Relaxed point defects in Te2MoS4Al2Mg (R3m)

Each is one defect in a periodic cell, named by the atoms that it adds and removes. Nearby atoms may have rearranged, and its site needn't be the most stable one. Unless it was free, the lattice is the bulk crystal's, which may come from another functional.

One interstitial Al atom (Al15Mg7Mo7S28Te14, charge +3), loosely relaxed in r2SCAN+rVV10:
71
Lattice="-7.2721 -6.2978 0 1.818 -9.4467 0 -3.636 -2.0993 19.4599" pbc="T T T"
Te -5.459 -15.739 0.038
Te -3.631 -12.588 0.032
Te -5.455 -9.444 0.04
Te -1.815 -9.448 0.031
Te -3.639 -6.291 0.042
Te 0.007 -6.297 0.038
Te -1.823 -3.136 0.034
Mo -5.451 -13.643 1.792
Mo -3.633 -10.5 1.797
Mo 0 -10.488 1.797
Mo -5.463 -7.343 1.799
Mo -1.817 -7.339 1.795
Mo -3.64 -4.193 1.8
Mo -0.004 -4.203 1.795
Te -5.451 -9.445 3.548
Te -1.813 -9.435 3.546
Te -1.816 -3.14 3.545
Te -3.652 -12.599 3.562
Te -7.274 -6.276 3.566
Te -3.642 -6.293 3.556
Te 0.012 -6.303 3.561
S -0.059 -10.515 6.806
S -7.255 -10.431 6.812
S -3.614 -10.431 6.815
S -5.414 -7.385 6.816
S -1.868 -7.356 6.819
S -3.581 -4.237 6.802
S -5.452 -13.64 7.135
Al -7.44 -12.485 7.699
Al -3.458 -12.496 7.675
Al -7.28 -6.494 7.688
Al -5.432 -9.453 7.846
Al -1.815 -9.418 7.848
Al -3.655 -6.304 7.842
Al -1.817 -3.145 7.802
Al -5.439 -13.643 9.577
S -7.316 -12.562 9.93
S -3.565 -12.561 9.91
S -7.273 -6.363 9.921
S -5.453 -9.463 10.015
S -1.797 -9.438 10.017
S -3.643 -6.288 10.011
S -1.814 -3.152 9.976
Mg -7.282 -10.402 11.467
Mg -3.608 -10.423 11.464
Mg -9.164 -7.415 11.465
Mg -5.404 -7.404 11.459
Mg -1.89 -7.361 11.466
Mg -3.544 -4.236 11.461
S -1.878 -11.608 12.822
S -7.289 -8.32 12.826
S -1.736 -5.268 12.827
S -7.467 -14.815 12.91
S -5.449 -11.344 12.899
S -3.639 -8.394 12.889
S -5.285 -5.346 12.884
Mg -5.476 -13.652 12.99
Al -1.822 -11.578 15.006
Al -9.058 -11.549 15.012
Al -7.283 -8.387 15.009
Al -7.401 -14.774 15.115
Al -5.438 -11.408 15.104
Al -3.63 -8.404 15.068
Al -5.329 -5.335 15.09
S -5.453 -13.656 15.752
S -9.119 -13.616 16.042
S -7.29 -10.465 16.014
S -3.586 -10.494 16.038
S -9.111 -7.403 16.017
S -5.467 -7.394 16.031
S -3.591 -4.206 16.006

One interstitial Al atom (Al15Mg7Mo7S28Te14, charge +2, atomic moments summing to 0.4 μB), relaxed in r2SCAN+rVV10:
71
Lattice="-7.2721 -6.2978 0 1.818 -9.4467 0 -3.636 -2.0993 19.4599" pbc="T T T"
Mo -5.439 -13.639 1.743
Mo -3.62 -10.486 1.74
Mo 0.01 -10.487 1.74
Mo -5.439 -7.341 1.744
Mo -1.802 -7.342 1.738
Mo -3.621 -4.188 1.739
Mo 0.012 -4.19 1.737
Te -3.621 -12.58 3.499
Te -5.44 -9.442 3.5
Te -1.802 -9.435 3.499
Te -7.261 -6.29 3.502
Te -3.618 -6.288 3.498
Te 0.014 -6.284 3.497
Te -1.798 -3.135 3.498
S -0.048 -10.508 6.836
S -7.265 -10.447 6.84
S -3.603 -4.227 6.838
S -5.458 -13.642 6.852
S -3.631 -10.452 6.854
S -5.425 -7.371 6.851
S -1.859 -7.359 6.853
Al -7.321 -12.562 7.681
Al -3.592 -12.571 7.677
Al -7.282 -6.348 7.676
Al -1.824 -3.144 7.825
Al -5.452 -9.448 7.859
Al -1.821 -9.434 7.86
Al -3.65 -6.298 7.859
S -7.334 -12.56 9.895
S -3.581 -12.571 9.891
S -7.282 -6.37 9.891
S -5.457 -9.467 10.033
S -1.809 -9.438 10.034
S -3.656 -6.295 10.033
S -1.824 -3.154 9.998
Al -5.458 -13.65 10.363
Mg -9.15 -7.394 11.448
Mg -3.576 -4.229 11.447
Mg -3.618 -10.457 11.451
Mg -7.285 -10.432 11.45
Mg -5.434 -7.392 11.452
Mg -1.873 -7.352 11.454
S -1.87 -11.608 12.826
S -7.302 -8.333 12.829
S -1.749 -5.262 12.831
S -3.644 -8.401 12.869
S -7.485 -14.82 12.972
S -5.456 -11.32 12.967
S -5.26 -5.365 12.962
Mg -5.466 -13.653 13.056
Al -1.824 -11.58 15.002
Al -9.066 -11.55 15.008
Al -7.289 -8.392 15.005
Al -3.637 -8.407 15.039
Al -5.443 -11.403 15.147
Al -5.326 -5.341 15.142
Al -7.411 -14.775 15.152
S -5.457 -13.657 15.808
S -7.308 -10.463 16.034
S -3.575 -10.484 16.049
S -9.113 -7.413 16.033
S -5.47 -7.418 16.047
S -3.584 -4.197 16.032
S -9.143 -13.611 16.052
Te -7.258 -14.68 19.44
Te -9.078 -11.538 19.444
Te -5.438 -11.539 19.437
Te -10.896 -8.39 19.447
Te -7.258 -8.389 19.445
Te -3.62 -8.387 19.444
Te -5.438 -5.234 19.435

One interstitial Mo atom (Al14Mg7Mo8S28Te14, charge +2), relaxed in r2SCAN+rVV10:
71
Lattice="-7.2721 -6.2978 0 1.818 -9.4467 0 -3.636 -2.0993 19.4599" pbc="T T T"
Te -5.469 -9.439 0.002
Te -1.858 -9.444 0.028
Te -7.255 -6.34 0.029
Te 0.063 -6.263 0.036
Mo -5.054 -13.502 1.781
Mo -0.05 -10.928 1.78
Mo -3.686 -10.523 1.778
Mo -0.004 -8.414 1.785
Mo -5.378 -7.352 1.776
Mo -2.157 -7.115 1.781
Mo -3.637 -4.192 1.774
Mo -0.026 -4.136 1.778
Te -1.865 -9.441 3.536
Te -7.251 -6.348 3.533
Te 0.066 -6.258 3.529
Te -5.47 -9.44 3.555
Te -3.492 -12.5 3.666
Te -3.761 -6.215 3.687
Te -1.81 -3.314 3.685
S -5.453 -13.642 6.954
S -7.271 -10.493 6.962
S -3.639 -10.492 6.96
S -0.001 -10.496 6.955
S -5.456 -7.346 6.96
S -1.82 -7.344 6.954
S -3.637 -4.196 6.974
Al -7.275 -12.594 7.946
Al -1.821 -9.443 7.946
Al -7.277 -6.293 7.947
Al -3.643 -12.59 7.954
Al -5.457 -9.443 7.952
Al -3.639 -6.298 7.954
Al -1.819 -3.143 7.955
S -7.27 -12.6 10.092
S -3.635 -12.599 10.099
S -5.452 -9.451 10.098
S -1.816 -9.451 10.092
S -7.27 -6.302 10.093
S -3.634 -6.304 10.099
S -1.815 -3.153 10.1
Mg -5.456 -13.646 11.488
Mg -7.272 -10.499 11.49
Mg -3.636 -10.497 11.49
Mg -5.455 -7.351 11.49
Mg -9.092 -7.348 11.488
Mg -1.818 -7.35 11.488
Mg -3.636 -4.201 11.49
S -7.275 -14.694 12.879
S -5.458 -11.544 12.884
S -1.823 -11.546 12.883
S -7.278 -8.397 12.88
S -3.638 -8.397 12.883
S -5.458 -5.248 12.878
S -1.821 -5.248 12.883
Al -7.27 -14.697 15.025
Al -9.088 -11.552 15.03
Al -1.82 -11.551 15.03
Al -5.45 -11.548 15.03
Al -7.273 -8.405 15.026
Al -3.631 -8.407 15.029
Al -5.449 -5.257 15.024
S -9.089 -13.65 16.021
S -5.45 -13.65 16.012
S -7.274 -10.501 16.024
S -3.637 -10.501 16.027
S -5.455 -7.358 16.012
S -9.094 -7.349 16.015
S -3.637 -4.205 16.021
Te -7.392 -8.321 19.329
Te -5.441 -5.407 19.331
Te -7.136 -14.602 19.35

One interstitial Mo atom (Al14Mg7Mo8S28Te14, charge +1, atomic moments summing to 1 μB), loosely relaxed in r2SCAN+rVV10:
71
Lattice="-7.2721 -6.2978 0 1.818 -9.4467 0 -3.636 -2.0993 19.4599" pbc="T T T"
Te -5.464 -9.459 0.01
Te -1.847 -9.389 0.025
Te -0.01 -6.294 0.015
Te 0.004 -0.06 0.025
Mo -4.974 -13.525 1.778
Mo -3.661 -10.513 1.776
Mo 0.066 -8.406 1.779
Mo -5.394 -7.36 1.776
Mo -2.155 -7.1 1.781
Mo -3.649 -4.185 1.774
Mo -0.019 -4.168 1.774
Mo -1.836 -1.497 1.78
Te -5.467 -9.462 3.543
Te -1.858 -9.383 3.54
Te -7.266 -6.365 3.533
Te -0.011 -6.286 3.546
Te -3.5 -12.486 3.68
Te -3.767 -6.213 3.665
Te -1.809 -3.309 3.67
S -5.457 -13.64 6.958
S -7.273 -10.491 6.971
S -3.641 -10.487 6.971
S -0.005 -10.492 6.959
S -5.46 -7.343 6.97
S -1.823 -7.34 6.963
S -3.64 -4.193 6.987
Al -7.277 -12.592 7.948
Al -1.822 -9.439 7.949
Al -7.282 -6.29 7.948
Al -3.649 -12.587 7.955
Al -5.46 -9.44 7.956
Al -3.642 -6.297 7.957
Al -1.82 -3.139 7.956
S -7.273 -12.597 10.095
S -3.638 -12.596 10.101
S -5.455 -9.448 10.102
S -1.819 -9.448 10.096
S -7.273 -6.299 10.095
S -3.637 -6.301 10.103
S -1.818 -3.15 10.102
Mg -5.456 -13.646 11.488
Mg -7.273 -10.5 11.49
Mg -3.636 -10.497 11.491
Mg -9.092 -7.348 11.488
Mg -5.456 -7.35 11.49
Mg -1.818 -7.35 11.489
Mg -3.637 -4.2 11.49
S -7.272 -14.696 12.878
S -5.455 -11.546 12.882
S -1.82 -11.548 12.882
S -7.275 -8.399 12.878
S -3.635 -8.4 12.882
S -5.455 -5.25 12.876
S -1.819 -5.251 12.882
Al -7.267 -14.698 15.024
Al -9.086 -11.555 15.029
Al -1.819 -11.554 15.028
Al -5.446 -11.548 15.029
Al -7.272 -8.407 15.024
Al -3.628 -8.411 15.029
Al -5.446 -5.258 15.022
S -9.088 -13.652 16.016
S -5.445 -13.65 16.003
S -7.272 -10.503 16.016
S -3.633 -10.504 16.025
S -9.093 -7.351 16.005
S -5.453 -7.36 16.001
S -3.634 -4.207 16.015
Te -7.141 -14.591 19.334
Te -5.443 -5.397 19.343
Te -7.394 -8.318 19.352

S in place of one Mg atom (Al14Mg6Mo7S29Te14, charge +2), relaxed in r2SCAN+rVV10:
70
Lattice="-7.2721 -6.2978 0 1.818 -9.4467 0 -3.636 -2.0993 19.4599" pbc="T T T"
Te -5.451 -15.736 0.01
Te -3.638 -12.598 0.008
Te -5.454 -9.442 0.01
Te -1.81 -9.439 0.008
Te -3.634 -6.293 0.006
Te 0.004 -6.298 0.006
Te -1.812 -3.147 0.009
Mo -5.456 -13.643 1.771
Mo -3.632 -10.495 1.769
Mo 0.004 -10.496 1.77
Mo -5.452 -7.347 1.771
Mo -1.816 -7.344 1.77
Mo -3.633 -4.195 1.767
Mo 0.003 -4.202 1.771
Te -3.635 -12.595 3.53
Te -5.454 -9.443 3.534
Te -1.812 -9.439 3.534
Te -7.27 -6.29 3.533
Te -3.632 -6.292 3.532
Te 0.005 -6.296 3.536
Te -1.814 -3.145 3.532
S -3.637 -4.188 6.933
S -5.449 -13.637 6.969
S -7.292 -10.481 6.958
S -3.633 -10.511 6.957
S -0.005 -10.497 6.968
S -5.441 -7.325 6.956
S -1.83 -7.331 6.975
Al -7.273 -12.583 7.909
Al -3.624 -12.603 7.897
Al -5.456 -9.437 7.872
Al -1.827 -9.438 7.911
Al -7.276 -6.295 7.91
Al -3.64 -6.264 7.899
Al -1.842 -3.148 7.896
S -5.446 -9.434 10.044
S -3.583 -12.653 10.128
S -7.25 -12.566 10.078
S -1.849 -9.434 10.08
S -7.274 -6.334 10.079
S -3.631 -6.208 10.135
S -1.901 -3.191 10.13
Mg -5.5 -13.675 11.465
Mg -7.227 -10.467 11.471
Mg -3.674 -10.48 11.472
Mg -5.452 -7.385 11.476
Mg -1.78 -7.364 11.469
Mg -9.095 -7.313 11.463
S -3.636 -4.202 11.465
S -1.824 -11.633 12.805
S -5.371 -5.207 12.804
S -1.87 -5.192 12.81
S -7.279 -14.708 12.892
S -5.478 -11.575 12.861
S -7.272 -8.362 12.862
S -3.608 -8.408 12.861
Al -5.451 -11.552 15.03
Al -1.817 -11.573 15.037
Al -9.101 -11.536 15.04
Al -7.267 -8.397 15.031
Al -3.629 -8.402 15.03
Al -5.428 -5.241 15.039
Al -7.266 -14.699 15.062
S -5.432 -13.655 15.982
S -9.091 -13.629 15.98
S -7.278 -10.503 15.972
S -3.625 -10.507 15.97
S -9.104 -7.365 15.98
S -5.449 -7.337 15.971
S -3.633 -4.203 16.004

S in place of one Mg atom (Al14Mg6Mo7S29Te14, charge -2), loosely relaxed in r2SCAN+rVV10:
70
Lattice="-7.2721 -6.2978 0 1.818 -9.4467 0 -3.636 -2.0993 19.4599" pbc="T T T"
Mo -5.386 -13.651 1.731
Mo -3.545 -10.5 1.702
Mo 0.08 -10.477 1.687
Mo -5.385 -7.347 1.691
Mo -1.743 -7.32 1.71
Mo -3.573 -4.204 1.691
Mo 0.102 -4.209 1.697
Te -1.741 -3.144 3.441
Te -3.561 -12.596 3.477
Te -5.366 -9.438 3.466
Te -1.733 -9.421 3.465
Te -7.197 -6.303 3.474
Te -3.574 -6.29 3.468
Te 0.074 -6.29 3.486
S -5.542 -13.606 6.838
S -3.694 -10.396 6.844
S -3.673 -4.162 6.836
S -0.097 -10.465 6.874
S -7.326 -10.443 6.894
S -5.514 -7.308 6.88
S -1.881 -7.311 6.896
Al -3.7 -12.527 7.792
Al -7.356 -6.264 7.824
Al -7.342 -12.545 7.871
Al -5.514 -9.4 7.903
Al -1.887 -9.403 7.919
Al -3.705 -6.239 7.909
Al -1.884 -3.103 7.938
S -3.664 -12.533 9.885
S -7.381 -12.537 10.01
S -5.519 -9.46 10.045
S -7.406 -6.315 9.955
S -3.714 -6.2 10.022
S -1.97 -3.152 10.046
S -1.898 -9.367 10.064
Mg -5.482 -13.582 11.207
Mg -5.499 -7.321 11.314
Mg -3.643 -10.572 11.45
Mg -7.446 -10.431 11.467
Mg -9.209 -7.382 11.453
Mg -1.94 -7.217 11.488
S -5.278 -5.068 12.372
S -7.319 -14.643 12.756
S -5.555 -11.513 12.763
S -3.715 -8.403 12.839
S -7.243 -8.278 12.837
S -1.846 -11.598 12.893
S -1.948 -5.161 12.904
S -6.233 -4.765 14.107
Al -6.846 -14.741 14.891
Al -5.173 -11.888 14.886
Al -8.885 -11.664 14.985
Al -1.637 -11.585 14.994
Al -7.075 -8.502 14.978
Al -3.441 -8.493 14.969
S -8.88 -13.786 15.911
S -7.034 -10.616 15.889
S -8.857 -7.384 15.934
S -3.501 -10.618 15.953
Al -5.338 -5.251 16.05
S -5.257 -7.551 16.147
S -3.316 -4.193 16.203
S -5.548 -13.59 16.595
Te -7.23 -14.714 19.415
Te -8.982 -11.552 19.39
Te -5.374 -11.5 19.405
Te -10.829 -8.368 19.391
Te -7.2 -8.398 19.389
Te -3.536 -8.414 19.405
Te -5.359 -5.256 19.408

S in place of one Mg atom (Al14Mg6Mo7S29Te14, charge +1, atomic moments summing to 0.7 μB), loosely relaxed in r2SCAN+rVV10:
70
Lattice="-7.2721 -6.2978 0 1.818 -9.4467 0 -3.636 -2.0993 19.4599" pbc="T T T"
Te -5.455 -15.733 0.006
Te -3.638 -12.593 0.006
Te -5.451 -9.444 0.008
Te -1.814 -9.435 0.005
Te -3.623 -6.293 0.009
Te 0.004 -6.294 0.004
Te -1.815 -3.147 0.006
Mo -5.454 -13.643 1.768
Mo -3.629 -10.496 1.769
Mo -0.002 -10.496 1.767
Mo -5.451 -7.344 1.771
Mo -1.808 -7.346 1.771
Mo -3.637 -4.195 1.767
Mo 0 -4.199 1.768
Te -3.636 -12.595 3.532
Te -5.452 -9.451 3.532
Te -1.811 -9.441 3.535
Te -7.276 -6.29 3.53
Te -3.623 -6.293 3.531
Te 0.008 -6.295 3.534
Te -1.817 -3.149 3.532
S -5.501 -7.428 6.888
S -1.788 -7.43 6.901
S -3.651 -4.257 6.931
S -5.444 -13.693 6.98
S -3.641 -10.572 6.983
S -0.014 -10.575 6.988
S -7.311 -10.547 6.973
Al -3.65 -6.405 7.798
Al -7.287 -12.651 7.913
Al -3.62 -12.673 7.937
Al -5.474 -9.501 7.899
Al -1.829 -9.496 7.931
Al -7.279 -6.36 7.913
Al -1.866 -3.228 7.937
S -3.637 -6.456 9.946
S -7.249 -12.594 10.075
S -5.472 -9.5 10.062
S -1.819 -9.491 10.093
S -7.293 -6.347 10.077
S -3.549 -12.65 10.152
S -1.922 -3.205 10.155
Mg -5.445 -7.374 11.41
Mg -1.811 -7.371 11.415
Mg -5.466 -13.661 11.457
Mg -7.262 -10.481 11.483
Mg -3.646 -10.473 11.524
Mg -9.103 -7.322 11.531
S -3.637 -4.197 11.464
S -3.638 -8.354 12.847
S -5.352 -5.191 12.781
S -1.908 -5.193 12.784
S -7.257 -14.642 12.878
S -5.479 -11.547 12.867
S -7.254 -8.348 12.866
S -1.821 -11.389 12.994
Al -7.251 -14.637 15.04
Al -9.103 -11.464 14.997
Al -5.437 -11.487 15.028
Al -7.264 -8.33 15.03
Al -3.622 -8.344 15.008
Al -5.405 -5.164 14.997
Al -1.804 -11.434 15.141
S -9.082 -13.563 15.956
S -5.413 -13.592 15.967
S -7.281 -10.445 15.962
S -3.666 -10.408 16.042
S -5.437 -7.263 15.95
S -3.62 -4.138 16.006
S -9.044 -7.263 16.054

S in place of one Mg atom (Al14Mg6Mo7S29Te14, charge -1, atomic moments summing to 0.7 μB), loosely relaxed in r2SCAN+rVV10:
70
Lattice="-7.2721 -6.2978 0 1.818 -9.4467 0 -3.636 -2.0993 19.4599" pbc="T T T"
Mo -5.387 -13.649 1.731
Mo -3.545 -10.504 1.699
Mo 0.082 -10.482 1.679
Mo -5.392 -7.353 1.69
Mo -1.748 -7.319 1.713
Mo -3.576 -4.21 1.684
Mo 0.099 -4.208 1.689
Te -1.746 -3.144 3.437
Te -3.555 -12.594 3.478
Te -5.364 -9.447 3.462
Te -1.735 -9.438 3.462
Te -7.202 -6.306 3.472
Te -3.58 -6.293 3.467
Te 0.071 -6.289 3.481
S -5.53 -13.619 6.84
S -3.684 -10.425 6.846
S -3.666 -4.172 6.839
S -7.318 -10.454 6.886
S -0.084 -10.474 6.875
S -5.508 -7.321 6.871
S -1.865 -7.326 6.892
Al -3.694 -12.548 7.795
Al -7.343 -6.273 7.815
Al -7.329 -12.554 7.858
Al -5.502 -9.414 7.878
Al -1.882 -9.419 7.902
Al -3.693 -6.256 7.871
Al -1.872 -3.115 7.912
S -3.613 -12.577 9.907
S -7.358 -12.539 10.009
S -5.494 -9.452 10.029
S -7.378 -6.328 9.961
S -3.677 -6.203 10.005
S -1.95 -3.173 10.04
S -1.889 -9.385 10.059
Mg -5.484 -13.587 11.223
Mg -5.476 -7.305 11.319
Mg -3.66 -10.574 11.433
Mg -9.186 -7.377 11.447
Mg -7.413 -10.426 11.474
Mg -1.912 -7.21 11.49
S -5.267 -5.021 12.411
S -7.328 -14.642 12.77
S -5.551 -11.514 12.772
S -3.697 -8.39 12.831
S -7.232 -8.264 12.828
S -1.848 -11.608 12.872
S -1.954 -5.124 12.897
S -6.243 -4.751 14.152
Al -6.892 -14.721 14.926
Al -5.213 -11.867 14.918
Al -8.909 -11.64 14.995
Al -1.655 -11.596 15.009
Al -7.098 -8.479 14.984
Al -3.464 -8.472 14.982
S -8.905 -13.76 15.914
S -7.056 -10.595 15.885
S -3.514 -10.607 15.937
S -8.889 -7.374 15.93
S -5.279 -7.549 16.145
Al -5.367 -5.242 16.121
S -3.335 -4.179 16.203
S -5.595 -13.569 16.603
Te -7.24 -14.719 19.411
Te -8.978 -11.557 19.386
Te -5.381 -11.491 19.408
Te -10.828 -8.368 19.389
Te -7.207 -8.409 19.383
Te -3.543 -8.419 19.395
Te -5.362 -5.262 19.392

S in place of one Al atom (Al13Mg7Mo7S29Te14, charge +1), loosely relaxed in r2SCAN+rVV10:
70
Lattice="-7.2721 -6.2978 0 1.818 -9.4467 0 -3.636 -2.0993 19.4599" pbc="T T T"
Te -3.633 -12.6 0.043
Te -5.441 -9.446 0.045
Te -1.816 -9.442 0.047
Te -7.271 -6.305 0.047
Te -3.628 -6.307 0.045
Te 0.005 -6.31 0.048
Te -1.815 -3.153 0.045
Mo -5.442 -13.652 1.809
Mo -3.628 -10.505 1.812
Mo -0.004 -10.507 1.81
Mo -5.452 -7.353 1.809
Mo -1.816 -7.347 1.811
Mo -3.635 -4.211 1.806
Mo 0.008 -4.208 1.801
Te -3.632 -12.601 3.568
Te -5.448 -9.448 3.565
Te -1.814 -9.447 3.566
Te -7.271 -6.296 3.571
Te -3.633 -6.308 3.568
Te 0.007 -6.304 3.565
Te -1.813 -3.159 3.562
S -0.197 -10.591 6.772
S -5.277 -7.457 6.798
S -5.454 -13.491 6.867
S -7.309 -10.459 6.943
S -3.661 -10.528 6.936
S -1.759 -7.351 6.946
S -3.666 -4.258 6.943
Al -3.636 -12.601 7.9
Al -7.258 -12.548 7.896
Al -1.825 -9.476 7.86
Al -5.45 -9.446 7.871
Al -3.615 -6.36 7.872
Al -1.889 -3.127 7.858
S -7.255 -6.245 8.114
S -1.785 -9.45 10.043
S -7.252 -6.281 10.02
S -3.668 -6.298 10.05
S -1.807 -3.089 10.04
S -7.23 -12.619 10.068
S -3.666 -12.631 10.075
S -5.473 -9.403 10.052
Mg -7.29 -10.481 11.417
Mg -3.64 -10.485 11.412
Mg -1.81 -7.329 11.412
Mg -3.623 -4.202 11.42
Mg -5.449 -13.472 11.616
Mg -9.243 -7.409 11.578
Mg -5.311 -7.422 11.576
S -7.252 -14.694 12.819
S -7.284 -8.356 12.806
S -5.469 -5.264 12.821
S -1.817 -5.237 12.834
S -1.913 -11.603 12.894
S -5.466 -11.414 12.904
S -3.532 -8.43 12.893
Al -7.266 -14.692 14.991
Al -9.084 -11.546 14.993
Al -7.27 -8.397 14.981
Al -3.613 -8.406 15.05
Al -5.445 -5.254 14.993
Al -1.826 -11.557 15.051
Al -5.449 -11.527 15.058
S -5.447 -13.652 15.967
S -9.065 -13.636 15.989
S -7.288 -10.478 15.987
S -3.629 -10.495 16.042
S -5.458 -7.351 15.964
S -9.082 -7.343 15.964
S -3.637 -4.221 15.99

S in place of one Mo atom (Al14Mg7Mo6S29Te14, charge +2), loosely relaxed in r2SCAN+rVV10:
70
Lattice="-7.2721 -6.2978 0 1.818 -9.4467 0 -3.636 -2.0993 19.4599" pbc="T T T"
Te -3.716 -12.563 0.046
Te -3.603 -6.417 0.016
Te -1.733 -3.128 0.089
Mo 0.125 -10.364 1.629
Mo -1.831 -7.557 1.622
Mo -5.588 -13.612 1.662
Mo -3.727 -10.396 1.671
Mo -5.576 -7.49 1.707
Mo 0.256 -4.059 1.652
S -3.666 -4.21 2.714
Te -0.134 -6.22 3.401
Te -3.895 -12.477 3.527
Te -1.785 -9.547 3.47
Te -3.666 -6.61 3.494
Te -7.263 -6.22 3.496
Te -1.508 -2.999 3.454
Te -5.424 -9.454 3.674
S -5.455 -13.647 6.95
S -1.818 -7.353 6.949
S -3.635 -4.203 6.93
S -7.273 -10.499 6.957
S -3.636 -10.499 6.961
S 0 -10.5 6.953
S -5.455 -7.35 6.957
Al -7.276 -12.6 7.937
Al -3.635 -12.604 7.934
Al -5.458 -9.45 7.945
Al -1.818 -9.448 7.941
Al -7.278 -6.298 7.939
Al -3.635 -6.297 7.934
Al -1.826 -3.153 7.936
S -7.269 -12.606 10.091
S -3.632 -12.607 10.088
S -5.449 -9.456 10.097
S -1.814 -9.457 10.094
S -7.267 -6.308 10.092
S -3.631 -6.306 10.088
S -1.816 -3.159 10.09
Mg -5.457 -13.649 11.487
Mg -7.277 -10.499 11.489
Mg -3.637 -10.501 11.49
Mg -9.093 -7.35 11.489
Mg -1.823 -7.351 11.49
Mg -5.455 -7.348 11.49
Mg -3.64 -4.201 11.487
S -7.283 -14.69 12.884
S -5.463 -11.544 12.88
S -1.827 -11.544 12.886
S -7.281 -8.391 12.882
S -3.646 -8.394 12.889
S -5.462 -5.242 12.884
S -1.83 -5.244 12.884
Al -7.27 -14.695 15.038
Al -5.448 -11.553 15.033
Al -9.09 -11.546 15.037
Al -1.814 -11.542 15.04
Al -7.269 -8.389 15.036
Al -3.641 -8.394 15.043
Al -5.456 -5.251 15.039
S -9.091 -13.645 16.022
S -5.455 -13.649 16.02
S -7.266 -10.492 16.004
S -3.638 -10.497 16.021
S -9.089 -7.344 16.024
S -5.459 -7.343 16.027
S -3.641 -4.197 16.026
Te -9.028 -11.492 19.208
Te -9.018 -17.773 19.328
Te -5.454 -11.678 19.293
Te -3.724 -8.335 19.358

S in place of one Mo atom (Al14Mg7Mo6S29Te14, charge -2), loosely relaxed in r2SCAN+rVV10:
70
Lattice="-7.2721 -6.2978 0 1.818 -9.4467 0 -3.636 -2.0993 19.4599" pbc="T T T"
Te -7.258 -6.295 0.004
Te -0.093 -6.317 0.042
Mo -5.549 -13.663 1.772
S -1.754 -12.399 1.776
Mo -3.679 -10.503 1.772
Mo 0.06 -10.504 1.774
Mo -5.518 -7.404 1.774
Mo -1.879 -7.44 1.775
Mo 0.167 -4.178 1.774
Te -7.257 -6.291 3.543
Te -0.089 -6.316 3.509
Te -3.783 -12.604 3.58
Te -1.815 -9.483 3.56
Te -5.4 -9.422 3.583
Te -3.656 -6.353 3.559
Te -1.608 -3.161 3.579
S -1.813 -7.35 6.949
S -3.638 -4.189 6.948
S -5.457 -13.648 6.969
S -7.275 -10.501 6.968
S -3.64 -10.491 6.967
S -0.005 -10.492 6.965
S -5.473 -7.348 6.953
Al -7.279 -12.601 7.923
Al -3.638 -12.592 7.914
Al -5.463 -9.44 7.918
Al -1.824 -9.439 7.919
Al -7.28 -6.3 7.928
Al -3.644 -6.299 7.883
Al -1.825 -3.147 7.916
S -7.273 -12.597 10.085
S -3.639 -12.6 10.078
S -1.818 -9.451 10.083
S -5.457 -9.449 10.083
S -7.278 -6.301 10.091
S -3.641 -6.303 10.053
S -1.818 -3.149 10.08
Mg -5.457 -13.649 11.475
Mg -7.272 -10.496 11.475
Mg -3.636 -10.501 11.469
Mg -9.09 -7.352 11.481
Mg -5.454 -7.35 11.469
Mg -1.824 -7.35 11.462
Mg -3.639 -4.207 11.458
S -7.277 -14.697 12.869
S -5.451 -11.552 12.862
S -1.819 -11.553 12.861
S -7.27 -8.401 12.878
S -3.638 -8.401 12.861
S -5.452 -5.253 12.862
S -1.822 -5.253 12.851
Al -7.271 -14.707 15.033
Al -9.081 -11.558 15.014
Al -5.453 -11.565 15.025
Al -1.812 -11.553 15.024
Al -7.269 -8.414 15.046
Al -3.638 -8.406 15.025
Al -5.447 -5.262 15.026
S -9.096 -13.653 15.98
S -5.45 -13.662 15.988
S -7.27 -10.522 15.98
S -3.637 -10.508 15.979
S -9.092 -7.357 15.993
S -5.453 -7.356 15.993
S -3.628 -4.207 15.973
Te -7.413 -14.709 19.427
Te -5.453 -11.581 19.449
Te -9.037 -11.522 19.421
Te -5.25 -5.265 19.432
Te -7.292 -8.449 19.455

S in place of one Mo atom (Al14Mg7Mo6S29Te14, charge +1, atomic moments summing to 0.8 μB), loosely relaxed in r2SCAN+rVV10:
70
Lattice="-7.2721 -6.2978 0 1.818 -9.4467 0 -3.636 -2.0993 19.4599" pbc="T T T"
Te -3.702 -12.547 0.04
Te -3.639 -6.359 0.064
Te -1.748 -3.123 0.052
Mo -5.559 -13.63 1.681
Mo -3.758 -10.397 1.685
Mo 0.143 -10.399 1.65
Mo -1.835 -7.517 1.684
Mo -5.553 -7.441 1.711
Mo 0.199 -4.147 1.675
S -3.64 -4.19 2.708
Te -0.094 -6.268 3.442
Te -3.884 -12.472 3.527
Te -1.794 -9.577 3.458
Te -3.661 -6.563 3.524
Te -7.253 -6.232 3.506
Te -1.536 -3.037 3.491
Te -5.445 -9.439 3.63
S -3.642 -4.194 6.94
S -5.462 -13.64 6.953
S -7.277 -10.493 6.958
S -3.642 -10.49 6.959
S -0.006 -10.49 6.954
S -5.462 -7.344 6.958
S -1.824 -7.346 6.953
Al -7.282 -12.592 7.941
Al -3.644 -12.591 7.939
Al -5.463 -9.443 7.948
Al -1.826 -9.441 7.943
Al -7.283 -6.291 7.942
Al -3.643 -6.292 7.938
Al -1.827 -3.142 7.938
S -7.274 -12.597 10.088
S -3.637 -12.599 10.085
S -5.456 -9.448 10.093
S -1.82 -9.448 10.09
S -7.274 -6.298 10.088
S -3.637 -6.298 10.085
S -1.822 -3.151 10.085
Mg -5.455 -13.648 11.484
Mg -7.274 -10.498 11.483
Mg -3.637 -10.499 11.484
Mg -9.091 -7.349 11.483
Mg -5.454 -7.348 11.484
Mg -1.819 -7.349 11.484
Mg -3.637 -4.201 11.483
S -7.273 -14.697 12.874
S -5.453 -11.549 12.871
S -1.817 -11.549 12.871
S -7.272 -8.398 12.87
S -3.636 -8.399 12.874
S -5.453 -5.25 12.873
S -1.818 -5.25 12.871
Al -7.261 -14.701 15.022
Al -9.08 -11.552 15.02
Al -5.443 -11.555 15.02
Al -1.807 -11.549 15.02
Al -7.261 -8.4 15.019
Al -3.629 -8.401 15.023
Al -5.449 -5.256 15.022
S -9.083 -13.65 16.005
S -5.447 -13.652 16.005
S -7.262 -10.498 16
S -3.629 -10.502 16.003
S -9.081 -7.352 16.004
S -5.45 -7.352 16.007
S -3.631 -4.203 16.001
Te -9.018 -17.772 19.33
Te -9.073 -11.503 19.257
Te -5.459 -11.656 19.352
Te -3.722 -8.384 19.388
